Relaxed structures: P6/mmm NbAu2(11-20) on P63/mmc Hf3Al3C5(0001)

2 cells of NbAu2(11-20) on 5 of Hf3Al3C5(0001), with [0001] along [1-100]; the film is strained by +4.9% and +2.8% in the plane and −2.9% along its normal. The learned potential PET-MAD placed the film on the substrate, for up to three pairs of terminations. DFT then relaxed up to 6 Å on each side of the interface, with the rest of the substrate held and the rest of the film rigid, and the same atoms of each slab alone.

The interface (15 Al, 20 Au, 25 C, 15 Hf and 10 Nb atoms), relaxed in r2SCAN+rVV10:
85
Lattice="0 5.737 0 -8.2807 -2.8685 0 0 0 38.4" pbc="T T F"
Al -6.627 -0.002 7.474
Al -3.315 -0.002 7.474
Al -4.971 2.866 7.474
Al -1.659 2.866 7.474
Al -0.003 5.735 7.474
C -6.627 -1.915 7.695
C -4.971 0.953 7.695
C -1.659 0.953 7.695
C -3.315 3.822 7.695
C -0.003 3.822 7.695
Al -6.623 -1.911 9.654
Al -8.279 0.957 9.654
Al -4.967 0.957 9.654
Al -1.655 0.957 9.654
Al -3.311 3.826 9.654
C -6.624 0.001 10.564
C -3.312 0.001 10.564
C 0 0.001 10.564
C -4.968 2.869 10.564
C -1.656 2.869 10.564
Hf -4.969 -0.957 11.947
Hf -6.625 1.912 11.947
Hf -3.313 1.912 11.947
Hf -0.001 1.912 11.947
Hf -1.657 4.78 11.947
C -6.625 -1.912 13.243
C -4.968 0.956 13.243
C -1.656 0.956 13.243
C -3.312 3.825 13.243
C 0 3.825 13.243
Hf -6.626 -0.003 14.582
Hf -3.313 -0.002 14.575
Hf -4.97 2.867 14.576
Hf -1.656 2.867 14.575
Hf 0 5.733 14.587
C -4.976 -0.957 15.934
C -6.627 1.913 15.94
C -3.311 1.905 15.924
C 0.001 1.912 15.942
C -1.648 4.782 15.935
Hf -6.618 -1.92 17.221
Hf -4.958 0.964 17.201
Hf -1.671 0.966 17.204
Hf -3.311 3.826 17.217
Hf -0.002 3.812 17.22
C -3.313 -0.004 18.614
C -4.952 2.864 18.604
C -1.673 2.861 18.607
C -6.652 -0.006 18.681
C -8.248 2.862 18.726
Al -4.979 -0.954 19.468
Al -6.55 1.889 19.527
Al -3.322 1.886 19.507
Al -0.071 1.901 19.523
Al -1.645 4.78 19.48
Au -4.812 1.678 21.711
Au -1.988 1.668 21.731
Au -4.825 -1.195 21.885
Nb -7.407 0.166 21.94
Nb -7.656 3.017 21.9
Au -1.974 4.528 21.885
Nb -3.397 0.111 24.135
Au -6.131 1.644 24.086
Au -0.654 1.657 24.086
Nb -3.402 3.161 24.087
Au -6.223 -1.241 24.158
Au -0.565 4.52 24.155
Au -4.744 -1.23 26.364
Nb -7.533 0.202 26.364
Au -4.744 1.639 26.364
Au -2.042 1.641 26.365
Nb -7.533 3.07 26.364
Au -2.042 4.509 26.365
Au -6.172 -1.234 28.588
Au -6.172 1.635 28.588
Au -0.611 1.627 28.587
Au -0.611 4.495 28.587
Nb -3.393 0.2 28.713
Nb -3.393 3.069 28.713
Nb -7.529 0.197 30.662
Nb -7.529 3.066 30.662
Au -4.839 -1.229 30.955
Au -4.839 1.64 30.955
Au -1.933 1.635 30.961
Au -1.933 4.503 30.961

The strained slab of P6/mmm NbAu2(11-20) alone (20 Au and 10 Nb atoms), relaxed in r2SCAN+rVV10:
30
Lattice="0 5.737 0 -8.2807 -2.8685 0 0 0 22.4" pbc="T T F"
Au -4.887 -1.139 6.623
Au -4.887 1.729 6.623
Au -2.023 1.685 6.622
Au -2.023 4.553 6.622
Nb -7.596 -2.597 6.931
Nb -7.596 0.271 6.931
Nb -3.457 0.274 8.882
Nb -3.457 3.143 8.882
Au -6.231 -1.179 8.977
Au -6.231 1.689 8.977
Au -0.682 1.72 8.977
Au -0.682 4.589 8.977
Nb -7.597 -2.596 11.199
Au -4.807 -1.159 11.199
Nb -7.597 0.272 11.199
Au -4.807 1.71 11.199
Au -2.106 1.711 11.2
Au -2.106 4.58 11.2
Au -6.235 -1.163 13.423
Au -6.235 1.705 13.423
Au -0.674 1.698 13.422
Au -0.674 4.566 13.422
Nb -3.457 0.271 13.548
Nb -3.457 3.139 13.548
Nb -7.593 -2.6 15.497
Nb -7.593 0.268 15.497
Au -4.903 -1.158 15.79
Au -4.903 1.71 15.79
Au -1.996 1.706 15.796
Au -1.996 4.574 15.796

The interface (15 Al, 20 Au, 25 C, 15 Hf and 10 Nb atoms), relaxed in r2SCAN+rVV10:
85
Lattice="0 5.737 0 -8.2807 -2.8685 0 0 0 38.4" pbc="T T F"
Al -8.276 -0.955 7.696
Al -4.964 -0.955 7.696
Al -6.62 1.913 7.696
Al -3.308 1.913 7.696
Al -1.652 4.782 7.696
C -6.619 -0.001 8.233
C -3.307 -0.001 8.233
C -8.275 2.868 8.233
C -4.963 2.868 8.233
C -1.651 2.868 8.233
Hf -6.625 -1.913 9.907
Hf -4.969 0.956 9.907
Hf -1.657 0.956 9.907
Hf -3.313 3.824 9.907
Hf -0.001 3.824 9.907
C -4.97 -0.958 11.104
C -6.626 1.911 11.104
C -3.313 1.911 11.104
C -0.001 1.911 11.104
C -1.657 4.779 11.104
Hf -6.625 0 12.47
Hf -3.312 0 12.47
Hf 0 0 12.47
Hf -4.968 2.869 12.47
Hf -1.656 2.869 12.47
C -6.625 -1.912 13.826
C -4.968 0.956 13.826
C -1.656 0.956 13.826
C -3.312 3.825 13.826
C 0 3.825 13.826
Hf -4.967 -0.957 15.044
Hf -8.278 -0.948 15.034
Hf -3.311 1.912 15.043
Hf -6.608 1.908 15.053
Hf -1.668 4.775 15.054
C -6.628 -0.005 16.528
C -4.97 2.881 16.549
C -1.658 2.86 16.536
C -3.32 0.009 16.565
C -0.001 5.734 16.757
Al -6.559 -1.865 17.329
Al -8.279 0.858 17.308
Al -4.989 0.967 17.306
Al -1.722 0.996 17.328
Al -3.304 3.822 17.308
Al -0.001 5.7 19
C -4.976 0.973 19.259
C -3.315 3.83 19.267
C -6.688 -1.899 19.424
Al -3.336 -0.006 19.429
C -1.601 0.957 19.432
C -0.004 3.819 19.359
Al -6.595 0.006 19.483
Al -4.963 2.868 19.461
Al -1.689 2.867 19.457
Nb -0.03 1.294 21.395
Nb -0.017 4.168 21.489
Au -5.435 0.921 21.608
Au -2.868 3.605 21.615
Au -2.731 0.736 21.772
Au -5.573 3.806 21.75
Au -6.884 0.005 23.744
Au -6.908 2.851 23.821
Au -1.33 2.94 23.759
Nb -4.074 -1.01 23.93
Au -1.266 0.071 23.853
Nb -4.118 1.863 23.935
Nb -8.249 -1.147 26.069
Au -5.459 0.29 26.069
Au -2.758 0.292 26.07
Nb -8.249 1.721 26.069
Au -5.459 3.159 26.069
Au -2.758 3.16 26.07
Au -6.887 0.286 28.293
Au -1.326 0.278 28.292
Au -1.326 3.147 28.292
Au -6.887 3.154 28.293
Nb -4.109 -1.149 28.418
Nb -4.109 1.72 28.418
Nb -8.245 -1.151 30.367
Nb -8.245 1.717 30.367
Au -5.555 0.291 30.66
Au -2.648 0.286 30.666
Au -5.555 3.159 30.66
Au -2.648 3.155 30.666
